Relaxed structures: Pnnm PtGe2(110) on Pm-3m HoHg(110)

3 cells of PtGe2(110) on 4 of HoHg(110), with [1-11] along [1-12]; the film is strained by +1.7% and −0.2% in the plane and −0.3% along its normal. The learned potential PET-MAD placed the film on the substrate, for up to three pairs of terminations. DFT then relaxed up to 6 Å on each side of the interface, with the rest of the substrate held and the rest of the film rigid, and the same atoms of each slab alone.

The interface (36 Ge, 20 Hg, 20 Ho and 18 Pt atoms), relaxed in r2SCAN+rVV10:
94
Lattice="7.32 5.176 0 -7.32 5.176 0 0 0 38.4" pbc="T T F"
Hg -1.835 2.58 7.345
Hg 1.825 2.58 7.345
Hg -1.835 7.756 7.345
Hg 1.825 7.756 7.345
Ho -3.662 5.166 7.361
Ho -0.002 5.166 7.361
Ho 3.658 5.166 7.361
Ho -0.002 10.342 7.361
Ho 0.003 2.581 9.998
Hg -5.492 5.172 9.971
Hg -1.832 5.172 9.971
Hg 1.828 5.172 9.971
Hg 5.488 5.172 9.971
Ho -3.657 7.757 9.998
Ho 0.003 7.757 9.998
Ho 3.663 7.757 9.998
Ho 0 0 12.63
Hg -1.83 2.588 12.63
Hg 1.83 2.588 12.63
Ho -3.66 5.176 12.63
Ho 0 5.176 12.63
Ho 3.66 5.176 12.63
Hg -1.83 7.764 12.63
Hg 1.83 7.764 12.63
Ho -3.627 2.653 15.108
Ho -3.687 7.74 15.13
Ho 0.013 2.592 15.178
Hg 5.585 5.146 15.163
Hg 1.732 5.259 15.179
Ho -0.011 7.794 15.164
Hg -1.742 5.152 15.323
Hg -5.574 5.214 15.402
Hg -1.948 7.697 17.547
Hg 1.884 7.898 17.503
Hg 1.902 2.587 17.602
Hg -1.798 2.687 17.59
Ho 3.682 5.256 17.591
Ho -3.611 5.159 17.959
Ho 0.141 5.225 18.102
Ho -0.032 0.126 18.221
Ge -0.048 7.913 19.674
Ge 4.989 4.293 19.899
Ge 2.397 6.233 19.918
Ge 1.286 1.965 20.197
Ge -1.273 3.641 20.162
Ge -3.709 5.309 20.796
Pt -1.092 1.214 21.105
Pt 2.634 3.904 21.093
Pt 0.208 5.668 21.055
Pt -3.472 2.846 21.154
Pt -6.124 4.733 21.156
Pt -2.323 7.278 21.231
Ge 1.526 7.616 22.114
Ge 4.017 5.761 22.166
Ge -0.954 9.225 22.188
Ge 0.969 4.215 22.999
Ge 3.362 2.495 23.064
Ge -1.379 5.857 23.06
Ge -0.454 2.16 23.366
Ge -2.873 3.888 23.398
Ge -5.356 5.627 23.393
Ge 3.885 5.721 24.592
Ge 1.455 7.44 24.563
Ge -0.999 9.171 24.616
Pt 0.371 0.736 25.334
Pt -2.069 2.461 25.334
Pt 4.029 3.329 25.335
Pt -4.509 4.186 25.334
Pt 1.589 5.055 25.335
Pt -0.851 6.78 25.335
Ge 1.734 2.665 26.095
Ge -0.706 4.39 26.095
Ge -3.146 6.116 26.095
Ge -1.256 1.025 27.276
Ge -3.695 2.75 27.276
Ge -6.136 4.476 27.276
Ge 4.644 4.187 27.614
Ge 2.204 5.913 27.614
Ge -0.236 7.638 27.614
Ge 1.665 2.568 28.564
Ge -0.775 4.294 28.564
Ge -3.215 6.019 28.564
Pt -0.592 1.966 29.516
Pt -3.032 3.691 29.516
Pt 3.029 4.497 29.514
Pt -5.472 5.416 29.516
Pt 0.589 6.222 29.514
Pt -1.851 7.948 29.514
Ge 4.396 6.43 30.162
Ge 1.956 8.156 30.162
Ge -0.484 9.881 30.162
Ge 0.791 3.914 30.896
Ge -1.649 5.639 30.896
Ge -4.089 7.365 30.896

The strained slab of Pnnm PtGe2(110) alone (36 Ge and 18 Pt atoms), relaxed in r2SCAN+rVV10:
54
Lattice="7.32 5.176 0 -7.32 5.176 0 0 0 25.6" pbc="T T F"
Ge 4.886 4.506 7.299
Ge 2.446 6.231 7.299
Ge 0.006 7.957 7.299
Ge 1.266 2.005 7.907
Ge -1.174 3.73 7.907
Ge -3.614 5.455 7.907
Pt -1.081 1.278 8.623
Pt -3.521 3.003 8.623
Pt 2.64 3.939 8.611
Pt -5.962 4.729 8.623
Pt 0.2 5.664 8.611
Pt -2.24 7.389 8.611
Ge 3.989 5.861 9.594
Ge 1.549 7.586 9.594
Ge -0.891 9.311 9.594
Ge 3.46 2.508 10.525
Ge 1.02 4.233 10.525
Ge -1.42 5.958 10.525
Ge -0.4 2.218 10.87
Ge -2.84 3.944 10.87
Ge -5.28 5.669 10.87
Ge 3.946 5.763 12.038
Ge 1.506 7.488 12.038
Ge -0.934 9.213 12.038
Pt 0.422 0.782 12.803
Pt -2.018 2.507 12.803
Pt 4.08 3.376 12.804
Pt -4.458 4.233 12.803
Pt 1.64 5.101 12.804
Pt -0.8 6.827 12.804
Ge 1.785 2.711 13.564
Ge -0.655 4.437 13.564
Ge -3.095 6.162 13.564
Ge -1.205 1.071 14.745
Ge -3.645 2.797 14.745
Ge -6.085 4.522 14.745
Ge 4.695 4.234 15.083
Ge 2.255 5.959 15.083
Ge -0.185 7.684 15.083
Ge 1.716 2.615 16.034
Ge -0.724 4.34 16.034
Ge -3.164 6.066 16.034
Pt -0.541 2.012 16.985
Pt -2.981 3.738 16.985
Pt 3.08 4.543 16.983
Pt -5.421 5.463 16.985
Pt 0.64 6.269 16.983
Pt -1.8 7.994 16.983
Ge 4.447 6.477 17.631
Ge 2.007 8.202 17.631
Ge -0.433 9.927 17.631
Ge 0.842 3.961 18.365
Ge -1.598 5.686 18.365
Ge -4.038 7.411 18.365
